Relaxed structures from a DFT study of the aqueous equilibrium [Ce(C2O4)(H2O)6]⁺ ⇌ [Ce(C2O4)(OH)(H2O)4] + H2O + H⁺; ligand, in any protonation state: oxalate

They can include metastable forms and fragments. Learned potentials proposed many of the starting structures.

A dissolved species (2 C, 1 Ce, 11 H and 10 O atoms, doublet), relaxed in B3LYP-D4 in a continuum of water:
24
pbc="F F F"
Ce -0.01 0.287 0.073
O -1.117 0.044 -2.116
C -0.47 -0.042 -3.21
O -0.965 -0.172 -4.341
C 1.098 0.029 -3.069
O 1.529 0.154 -1.879
O 1.793 -0.041 -4.096
O 0.47 2.493 -0.042
O 2.262 -0.274 1.254
O -2.465 1.286 0.349
O 0.527 -2.309 -0.487
O -1.528 -1.416 1.441
O -0.195 1.074 2.628
H 0.025 3.178 0.477
H 2.964 -0.559 0.647
H 2.657 0.442 1.778
H -3.171 0.7 0.033
H -2.689 1.467 1.275
H 0.806 -2.878 0.248
H 1.257 -2.347 -1.125
H -2.035 -1.052 2.183
H -1.085 -2.203 1.797
H 0.438 1.762 2.887
H -0.095 0.377 3.295

A dissolved species (2 C, 1 Ce, 11 H and 10 O atoms, doublet), relaxed in B3LYP-D4 in a continuum of water:
24
pbc="F F F"
Ce 0.002 0.35 0.044
O -1.172 0.055 -2.109
C -0.553 -0.081 -3.214
O -1.076 -0.255 -4.326
C 1.017 -0.016 -3.115
O 1.479 0.148 -1.94
O 1.688 -0.127 -4.154
O 0.442 2.556 -0.136
O 2.382 -0.115 1.058
O -2.457 1.338 0.352
O 0.424 -2.279 -0.49
O -1.445 -1.287 1.578
O -0.031 1.177 2.603
H 0.042 3.255 0.4
H 2.398 -0.431 1.976
H 2.911 -0.758 0.559
H -2.606 1.667 1.252
H -3.165 0.691 0.206
H 0.704 -2.84 0.249
H 1.135 -2.356 -1.145
H -1.837 -0.884 2.368
H -1.003 -2.09 1.896
H 0.678 1.804 2.817
H 0.044 0.477 3.27

A dissolved species (2 C, 1 Ce, 11 H and 10 O atoms, doublet), relaxed in B3LYP-D4 in a continuum of water:
24
pbc="F F F"
Ce 0.047 0.348 0.024
O -1.161 -0.062 -2.092
C -0.562 -0.256 -3.2
O -1.105 -0.51 -4.287
C 1.008 -0.157 -3.138
O 1.489 0.097 -1.988
O 1.66 -0.328 -4.181
O 0.568 2.542 0.004
O 2.495 0.2 1.016
O -2.324 1.523 0.276
O 0.885 -2.21 -0.1
O -1.776 -1.371 0.955
O -0.242 0.744 2.645
H -0.003 3.293 0.214
H 2.758 0.939 1.588
H 2.683 -0.598 1.534
H -3.082 0.919 0.225
H -2.424 1.976 1.128
H 0.979 -2.702 0.73
H 1.746 -2.292 -0.539
H -2.345 -1.042 1.668
H -1.432 -2.219 1.277
H -0.341 -0.066 3.17
H 0.479 1.232 3.071

A dissolved species (2 C, 1 Ce, 13 H and 11 O atoms, doublet), relaxed in B3LYP-D4 in a continuum of water:
27
pbc="F F F"
Ce -0.777 -0.158 -0.108
O 0.864 1.619 -0.659
C 1.862 1.932 0.067
O 1.809 2.653 1.087
C 3.213 1.287 -0.32
O 4.162 2.033 -0.632
O 3.234 0.016 -0.273
O -1.283 0.206 -2.68
O 1.135 -1.244 -1.647
O 1.25 -0.967 1.378
O -1.581 -2.529 -0.872
O -0.575 1.458 2.009
O -2.808 0.823 -0.225
O -1.812 -1.417 1.95
H -1.825 0.993 -2.848
H -0.489 0.324 -3.225
H 1.24 -2.202 -1.543
H 1.95 -0.848 -1.261
H 2.052 -0.662 0.883
H 1.311 -0.556 2.253
H -2.481 -2.781 -0.612
H -1.548 -2.662 -1.833
H -1.338 2.053 2.066
H 0.193 2.041 1.811
H -3.301 1.05 0.576
H -2.772 -1.544 1.883
H -1.683 -0.92 2.774

A dissolved species (2 C, 1 Ce, 9 H and 9 O atoms, doublet), relaxed in B3LYP-D4 in a continuum of water:
21
pbc="F F F"
Ce -0.378 0.318 0.145
O -0.49 -1.598 -1.408
C -0.567 -2.801 -0.994
O -0.57 -3.817 -1.705
C -0.666 -2.966 0.57
O -0.626 -1.877 1.232
O -0.771 -4.105 1.047
O -2.457 1.032 0.252
O 0.221 0.683 2.658
O 2.209 -0.197 -0.1
O 0.711 2.717 0.405
O -0.074 1.291 -2.279
H -0.72 1.967 -2.536
H 0.913 3.138 -0.445
H -3.362 1.361 0.252
H 0.433 -0.13 3.145
H 0.151 3.356 0.873
H 2.804 0.562 -0.21
H -0.168 0.588 -2.943
H 2.455 -0.814 -0.807
H 0.951 1.294 2.849

A dissolved species (2 C, 1 Ce, 11 H and 10 O atoms, doublet), relaxed in B3LYP-D4 in a continuum of water:
24
pbc="F F F"
Ce -0.14 0.038 -0.095
O 1.004 -1.445 1.489
C 1.092 -1.177 2.733
O 1.642 -1.881 3.593
C 0.425 0.181 3.17
O -0.125 0.838 2.226
O 0.473 0.517 4.362
O -0.551 -2.497 -1.24
O 2.111 -0.638 -1.304
O -1.634 2.205 -0.175
O 1.329 2.183 -0.615
O -2.217 -0.953 0.077
O -0.624 0.394 -2.687
H -0.093 -3.159 -0.701
H -2.518 2.046 0.192
H -2.656 -1.04 0.935
H 0.874 2.96 -0.976
H 2.079 -0.598 -2.273
H -1.126 -0.335 -3.086
H 2.065 2.014 -1.224
H -1.294 2.97 0.316
H 2.4 -1.542 -1.101
H -1.374 -2.27 -0.734
H -1.142 1.191 -2.882

A dissolved species (2 C, 1 Ce, 15 H and 12 O atoms, doublet), relaxed in B3LYP-D4 in a continuum of water:
30
pbc="F F F"
Ce 0.218 -0.33 -0.397
O -1.946 -0.007 0.827
C -2.3 1.092 1.36
O -2.785 2.065 0.741
C -2.023 1.233 2.878
O -0.804 1.086 3.217
O -2.978 1.481 3.639
O -1.044 1.733 -1.455
O 0.38 -1.196 2.083
O 2.737 -0.812 0.259
O -1.738 -1.393 -1.766
O 1.948 1.283 -1.889
O 0.645 -2.986 -0.529
O 1.246 -1.192 -2.4
O 0.869 1.674 1.125
H -0.024 -0.462 2.603
H 0.316 1.577 1.942
H -1.791 1.939 -0.847
H 0.651 -1.304 -3.156
H 1.85 0.423 -2.384
H -2.545 -1.355 -1.228
H 1.388 -3.263 0.028
H 3.137 -0.067 0.734
H -1.455 1.527 -2.309
H -1.624 -2.329 -1.993
H 1.291 -1.274 2.405
H 3.291 -0.931 -0.529
H 0.668 2.553 0.771
H 1.05 -2.677 -1.379
H 1.374 1.912 -2.351

A dissolved species (2 C, 1 Ce, 9 H and 9 O atoms, doublet), relaxed in B3LYP-D4 in a continuum of water:
21
pbc="F F F"
Ce -0.615 -0.08 0.799
O -0.657 1.331 -1.196
C 0.187 1.318 -2.153
O 1.376 1.691 -2.063
C -0.303 0.728 -3.496
O -0.295 1.469 -4.502
O -0.659 -0.487 -3.456
O -0.629 -1.74 -1.119
O -0.076 1.446 2.809
O -2.671 -0.171 1.527
O 1.874 0.74 0.488
O 0.427 -2.126 1.968
H -0.619 -1.295 -2.021
H 0.058 -2.423 -1.139
H 0.85 1.565 3.073
H -0.575 1.351 3.636
H -3.561 -0.054 1.878
H 2.546 0.043 0.451
H 1.874 1.159 -0.407
H 1.392 -2.116 2.076
H 0.074 -2.347 2.846

A dissolved species (2 C, 1 Ce, 5 H and 7 O atoms, doublet), relaxed in B3LYP-D4 in a continuum of water:
15
pbc="F F F"
Ce -0.222 0.404 0.488
O -2.272 -1.827 -2.835
C -1.508 -1.248 -2.053
O -1.837 -0.701 -0.946
C 0.023 -1.147 -2.411
O 0.427 -1.646 -3.469
O 0.738 -0.537 -1.546
O -0.338 2.58 0.17
O 2.238 0.112 1.163
O -0.885 0.12 2.963
H -0.56 3.03 -0.658
H 2.862 -0.04 0.435
H 2.636 0.814 1.702
H -0.705 -0.723 3.409
H -0.597 0.808 3.586

A dissolved species (2 C, 1 Ce, 11 H and 10 O atoms, doublet), relaxed in B3LYP-D4 in a continuum of water:
24
pbc="F F F"
Ce -0.223 0.19 -0.261
O 2.139 -0.532 -0.597
C 3.11 0.019 0.015
O 4.31 -0.276 -0.104
C 2.706 1.175 1.004
O 1.457 1.413 1.076
O 3.598 1.765 1.634
O -0.037 1.315 -2.223
O -0.107 -2.087 1.137
O -2.747 -0.508 -0.561
O -1.326 0.469 2.197
O -0.222 -1.916 -1.876
O -1.473 2.492 0.092
H -2.195 2.446 0.739
H 0.396 -2.792 0.699
H -2.915 -1.459 -0.471
H -1.508 -0.38 2.629
H 0.511 0.967 -2.941
H 0.682 -2.069 -2.194
H -0.749 -1.776 -2.679
H -0.713 0.924 2.796
H -1.866 2.88 -0.705
H 0.304 -1.993 2.011
H -3.131 -0.267 -1.419

A dissolved species (2 C, 1 Ce, 7 H and 8 O atoms, doublet), relaxed in B3LYP-D4 in a continuum of water:
18
pbc="F F F"
Ce 0.68 -0.127 0.019
O 0.04 2.019 0.961
C -1.175 2.351 1.18
O -1.558 3.43 1.652
C -2.244 1.257 0.801
O -1.768 0.19 0.294
O -3.442 1.496 1.014
O -0.059 -2.509 -0.688
O 1.439 -1.159 2.251
O 2.718 0.154 -0.791
O -0.092 0.579 -2.344
H -1.02 0.398 -2.564
H 3.453 0.532 -1.288
H 2.32 -1.567 2.268
H 0.433 -2.929 -1.412
H -0.995 -2.599 -0.93
H 0.42 0.28 -3.112
H 0.852 -1.797 2.688

A dissolved species (2 C, 1 Ce, 9 H and 9 O atoms, doublet), relaxed in B3LYP-D4 in a continuum of water:
21
pbc="F F F"
Ce -0.233 0.341 -0.148
O 2.221 0.561 -0.034
C 2.805 1.14 0.94
O 4.029 1.275 1.08
C 1.843 1.721 2.044
O 0.601 1.522 1.835
O 2.333 2.315 3.016
O 0.244 -2.247 0.244
O -2.302 -0.818 -1.31
O -1.857 -0.334 1.782
O 0.681 -0.525 -2.465
O -0.894 2.169 -1.238
H -1.842 0.244 2.561
H -2.746 -1.539 -0.836
H 0.683 -2.698 -0.494
H -1.127 2.409 -2.145
H 0.253 -1.323 -2.815
H -3.015 -0.226 -1.596
H -2.796 -0.446 1.563
H -0.511 -2.812 0.474
H 1.63 -0.73 -2.458

A dissolved species with 12 outer waters (2 C, 1 Ce, 35 H and 22 O atoms, doublet), relaxed in B3LYP-D4 in a continuum of water:
60
pbc="F F F"
Ce -0.571 0.936 0.486
O -1.548 0.543 -1.731
C -0.876 0.2 -2.752
O -1.338 0.006 -3.89
C 0.665 0.014 -2.517
O 1.048 0.209 -1.309
O 1.392 -0.3 -3.463
O 0.198 3.13 0.156
O 1.735 1.129 1.743
O -2.719 2.509 0.441
O 0.214 -1.489 1.272
O -2.743 -0.602 1.019
O -1.148 1.456 3.009
H -0.376 3.606 -0.47
H 1.944 0.281 2.163
H 2.427 1.246 1.049
H -3.577 2.021 0.34
H -2.806 3.044 1.246
H 0.195 -1.722 2.212
H 1.132 -1.678 0.948
H -2.812 -0.818 1.962
H -2.527 -1.461 0.561
H -0.566 1.016 3.647
H -0.89 2.415 3.03
O 2.586 4.054 -0.375
H 2.903 4.522 0.412
H 1.653 3.733 -0.14
O 2.49 -1.836 -0.099
H 3.354 -1.488 0.231
H 2.121 -1.122 -0.664
O -0.467 4.046 2.566
H 0.33 4.372 3.01
H -0.169 3.777 1.642
O -1.746 -2.728 -0.268
H -1.936 -3.641 0.054
H -0.931 -2.46 0.208
O 3.395 1.469 -0.465
H 2.644 1.059 -0.948
H 3.224 2.445 -0.482
O -0.221 -0.788 -6.285
H -0.557 -0.507 -5.401
H -1.005 -0.795 -6.853
O 1.803 -4.378 -0.781
H 2.589 -4.885 -1.035
H 2.134 -3.468 -0.581
O -4.83 0.862 0.072
H -4.212 0.182 0.437
H -5.563 0.91 0.704
O 4.816 -0.575 0.677
H 4.433 0.265 0.332
H 4.887 -0.445 1.634
O 0.55 -5.341 1.446
H 1.036 -4.99 0.657
H 0.688 -4.678 2.139
O -1.969 4.157 -1.661
H -2.368 3.609 -0.947
H -2.261 5.061 -1.474
O -2.07 -5.317 0.652
H -2.639 -5.395 1.433
H -1.144 -5.379 0.999

A dissolved species with 12 outer waters (2 C, 1 Ce, 35 H and 22 O atoms, doublet), relaxed in B3LYP-D4 in a continuum of water:
60
pbc="F F F"
Ce -1.152 0.221 0.143
O -2.098 0.096 -2.168
C -1.385 0.023 -3.219
O -1.813 -0.012 -4.383
C 0.161 -0.025 -2.965
O 0.509 0.038 -1.743
O 0.917 -0.118 -3.946
O -0.6 2.523 0.227
O 1.169 0.336 1.298
O -3.502 1.474 0.371
O -0.358 -2.256 0.417
O -3.165 -1.483 0.511
O -1.55 0.205 2.79
H 0.193 2.794 -0.258
H 1.086 1.03 1.98
H 1.56 -0.446 1.754
H -4.045 1.256 -0.426
H -3.359 2.452 0.344
H -0.41 -2.398 1.388
H 0.571 -2.488 0.182
H -3.688 -1.145 1.273
H -2.845 -2.358 0.78
H -1.056 -0.597 3.086
H -1.019 0.986 3.061
O 2.302 -2.859 -0.041
H 2.696 -2.097 -0.544
H 2.626 -3.669 -0.46
O -0.242 -2.16 3.227
H -0.429 -2.813 3.918
H 0.74 -2.086 3.169
O 3.628 -0.469 -3.893
H 3.807 -1.306 -4.348
H 2.647 -0.348 -3.951
O 4.583 0.897 0.575
H 4.109 1.727 0.734
H 4.021 0.401 -0.075
O 4.749 -0.601 2.861
H 4.708 -0.013 2.063
H 4.77 0.003 3.619
O 0.064 2.452 2.794
H -0.196 2.642 1.842
H 0.204 3.305 3.23
O -4.318 0.031 2.572
H -3.404 0.066 2.927
H -4.257 0.684 1.839
O -0.542 -0.057 -6.842
H -1.312 -0.016 -7.429
H -0.924 -0.045 -5.934
O 2.351 -1.862 2.517
H 3.23 -1.455 2.72
H 2.462 -2.352 1.671
O -2.684 4.08 0.219
H -2.706 4.562 1.059
H -1.803 3.582 0.215
O 3.11 -0.568 -1.192
H 3.488 -0.607 -2.102
H 2.18 -0.265 -1.35
O -4.714 0.743 -1.987
H -5.26 -0.054 -1.906
H -3.808 0.415 -2.213

A dissolved species with 12 outer waters (2 C, 1 Ce, 33 H and 21 O atoms, doublet), relaxed in B3LYP-D4 in a continuum of water:
57
pbc="F F F"
Ce -0.092 0.159 0.09
O 1.957 1.576 -0.039
C 2.787 1.688 0.917
O 3.855 2.322 0.877
C 2.383 0.944 2.237
O 1.273 0.315 2.177
O 3.132 1.005 3.219
O 0.748 -2.365 0.305
O -2.006 -1.393 -0.945
O -1.871 -0.318 1.922
O 0.656 -0.104 -2.355
O -1.406 1.927 -0.45
H -1.779 0.069 2.829
H -2.351 -2.09 -0.366
H 0.553 -2.924 -0.463
H -1.114 2.705 -0.961
H 0.039 -0.616 -2.926
H -2.732 -0.718 -1.039
H -2.826 -0.229 1.673
H 0.188 -2.711 1.048
H 1.552 -0.529 -2.422
O -3.33 0.534 -4.063
H -4.093 0.177 -4.541
H -2.682 -0.208 -4.023
O -4.479 -0.016 1.171
H -4.341 0.233 0.227
H -4.961 -0.857 1.143
O -1.43 0.533 4.479
H -0.718 -0.147 4.582
H -2.129 0.265 5.094
O -0.379 4.18 -2.007
H -0.889 4.349 -2.813
H 0.386 3.623 -2.301
O 0.601 -1.311 4.276
H 0.117 -2.012 3.795
H 0.94 -0.734 3.547
O 1.72 2.509 -2.601
H 1.989 2.331 -1.67
H 1.262 1.673 -2.822
O -0.892 -2.835 2.391
H -1.405 -2.005 2.22
H -1.542 -3.551 2.448
O -3.598 0.759 -1.296
H -3.618 0.745 -2.28
H -2.782 1.297 -1.032
O 3.422 -1.672 0.291
H 3.994 -2.423 0.508
H 2.503 -1.998 0.425
O -1.419 -1.43 -3.599
H -1.346 -2.266 -4.084
H -1.69 -1.664 -2.679
O 3.178 -1.064 -2.366
H 3.344 -1.321 -1.423
H 3.337 -1.87 -2.879
O 6.055 2.344 2.551
H 5.235 2.31 2.004
H 6.698 2.809 1.997

A dissolved species with 12 outer waters (2 C, 1 Ce, 33 H and 21 O atoms, doublet), relaxed in B3LYP-D4 in a continuum of water:
57
pbc="F F F"
Ce 0.153 0.177 -0.161
O 2.553 0.809 0.07
C 3.008 1.288 1.151
O 4.212 1.38 1.462
C 1.921 1.779 2.165
O 0.732 1.451 1.873
O 2.269 2.439 3.163
O 0.805 -1.965 1.1
O -1.566 -1.508 -1.275
O -1.925 0.357 1.363
O 1.504 -0.688 -2.222
O -0.815 1.802 -1.522
H -1.959 1.193 1.894
H -2.181 -1.999 -0.671
H 1.123 -2.698 0.514
H -0.235 2.007 -2.279
H 1.05 -1.473 -2.605
H -2.147 -0.89 -1.779
H -2.811 0.27 0.932
H 0.026 -2.278 1.609
H 2.405 -1.019 -1.975
O 0.111 -3.005 -2.746
H -0.249 -3.405 -3.551
H -0.645 -2.564 -2.28
O -4.289 -0.003 0.036
H -5.065 0.536 0.248
H -3.979 0.289 -0.858
O -1.607 -2.138 2.459
H -1.716 -1.178 2.253
H -1.716 -2.224 3.418
O -0.008 3.293 4.439
H 0.098 4.243 4.599
H 0.838 3.008 4.005
O 5.64 -0.468 0.031
H 6.291 -0.016 -0.526
H 5.163 0.257 0.512
O -3.408 -2.652 0.393
H -3.902 -1.805 0.363
H -2.883 -2.6 1.222
O 1.326 1.733 -3.593
H 1.047 1.564 -4.504
H 1.431 0.841 -3.191
O 1.889 -3.715 -0.69
H 2.649 -3.136 -0.918
H 1.275 -3.61 -1.448
O 3.868 -1.865 -1.5
H 4.512 -1.353 -0.943
H 4.383 -2.194 -2.252
O -2.999 0.605 -2.262
H -2.169 1.155 -2.051
H -3.288 0.844 -3.155
O -2.021 2.74 2.679
H -2.855 2.974 3.113
H -1.304 2.955 3.332
O -1.56 3.868 0.087
H -1.275 3.118 -0.498
H -1.707 3.471 0.969

A dissolved species with 12 outer waters (2 C, 1 Ce, 37 H and 23 O atoms, doublet), relaxed in B3LYP-D4 in a continuum of water:
63
pbc="F F F"
Ce -0.305 -0.383 0.373
O -0.112 -0.894 2.814
C -0.067 0.018 3.71
O 0.041 -0.17 4.928
C -0.165 1.489 3.172
O -0.258 1.595 1.904
O -0.154 2.426 3.981
O 1.979 -0.166 -0.024
O -0.069 1.642 -1.202
O 0.687 -2.915 0.397
O -0.724 -1.576 -1.915
O -2.64 0.843 -0.147
O 1.923 -1.268 -2.513
O -2.381 -2.071 0.779
H 2.603 -0.477 0.66
H -0.367 1.688 -2.137
H 0.866 1.923 -1.227
H 0.886 -3.156 -0.521
H 0 -3.553 0.701
H 0.169 -1.474 -2.332
H -1.367 -1.038 -2.424
H -2.497 1.802 0.059
H -3.307 0.532 0.509
H 2.041 -0.917 -1.588
H 1.997 -0.473 -3.083
H -2.764 -2.286 -0.086
H -2.078 -2.935 1.153
O -4.164 -0.296 1.855
H -5.081 -0.552 1.674
H -3.622 -1.082 1.615
O -0.832 1.692 -3.875
H -1.621 1.145 -3.636
H -1.178 2.548 -4.169
O 2.624 -3.497 2.25
H 2.008 -3.355 1.49
H 3.157 -4.272 2.018
O 3.73 -0.972 2.158
H 4.668 -1.014 1.921
H 3.444 -1.912 2.234
O -2.035 3.361 0.747
H -1.327 2.884 1.237
H -1.552 3.931 0.104
O 2.758 1.966 -1.321
H 2.637 1.73 -2.263
H 2.555 1.124 -0.795
O -2.744 0.13 -2.777
H -2.848 0.423 -1.836
H -3.626 -0.118 -3.09
O 0.251 -3.442 3.794
H 1.146 -3.618 3.434
H 0.09 -2.504 3.524
O -0.605 4.967 -1.03
H -0.746 4.646 -1.933
H 0.346 4.767 -0.837
O -1.23 -4.316 1.74
H -1.516 -5.24 1.759
H -0.74 -4.134 2.59
O 1.918 1.155 -3.927
H 0.959 1.354 -4.013
H 2.296 1.278 -4.811
O 1.998 4.41 -0.363
H 2.637 5.064 -0.682
H 2.308 3.543 -0.728

A dissolved species with 12 outer waters (2 C, 1 Ce, 37 H and 23 O atoms, doublet), relaxed in B3LYP-D4 in a continuum of water:
63
pbc="F F F"
Ce -0.081 0.44 -0.386
O 0.865 -0.628 1.616
C 0.724 -0.173 2.787
O 1.026 -0.771 3.839
C 0.097 1.26 2.871
O -0.269 1.74 1.75
O -0.011 1.823 3.972
O 2.135 0.917 -0.963
O -0.097 2.775 -1.702
O 0.969 -1.948 -1.104
O -0.784 -0.266 -2.858
O -2.558 1.507 -0.575
O 1.946 -0.458 -3.245
O -1.819 -1.405 0.374
H 2.841 0.485 -0.443
H -0.741 2.686 -2.436
H 0.791 2.944 -2.107
H 1.675 -2.261 -0.487
H 1.43 -1.701 -1.932
H 0.09 -0.314 -3.301
H -1.274 0.498 -3.237
H -2.512 2.324 -0.014
H -3.233 0.946 -0.125
H 2.156 0.127 -2.456
H 2.701 -0.412 -3.848
H -2.135 -1.793 -0.479
H -1.462 -2.175 0.888
O 2.862 -2.888 0.642
H 3.35 -3.682 0.378
H 2.423 -3.108 1.503
O 1.477 -3.315 2.949
H 1.768 -3.916 3.652
H 1.368 -2.42 3.369
O -2.223 3.586 1.187
H -1.499 3.027 1.554
H -1.75 4.267 0.655
O -0.925 -3.697 1.538
H -0.719 -4.043 0.64
H -0.065 -3.625 2.01
O -2.279 1.992 -3.217
H -2.638 1.857 -2.306
H -3.002 2.333 -3.764
O -2.459 -2.327 -2.137
H -3.347 -2.193 -2.501
H -1.89 -1.633 -2.548
O -4.146 -0.137 0.973
H -3.361 -0.733 0.894
H -4.876 -0.624 0.562
O 4.13 -0.429 0.641
H 4.996 -0.53 0.221
H 3.749 -1.338 0.661
O -0.687 5.185 -0.493
H -0.462 4.358 -0.984
H -1.174 5.731 -1.128
O 2.513 3.011 -2.44
H 2.518 2.214 -1.815
H 2.911 3.74 -1.942
O -0.547 -4.243 -1.205
H -1.372 -3.86 -1.561
H 0.065 -3.47 -1.241
O 1.109 1.252 6.433
H 0.721 1.394 5.538
H 0.995 2.101 6.886
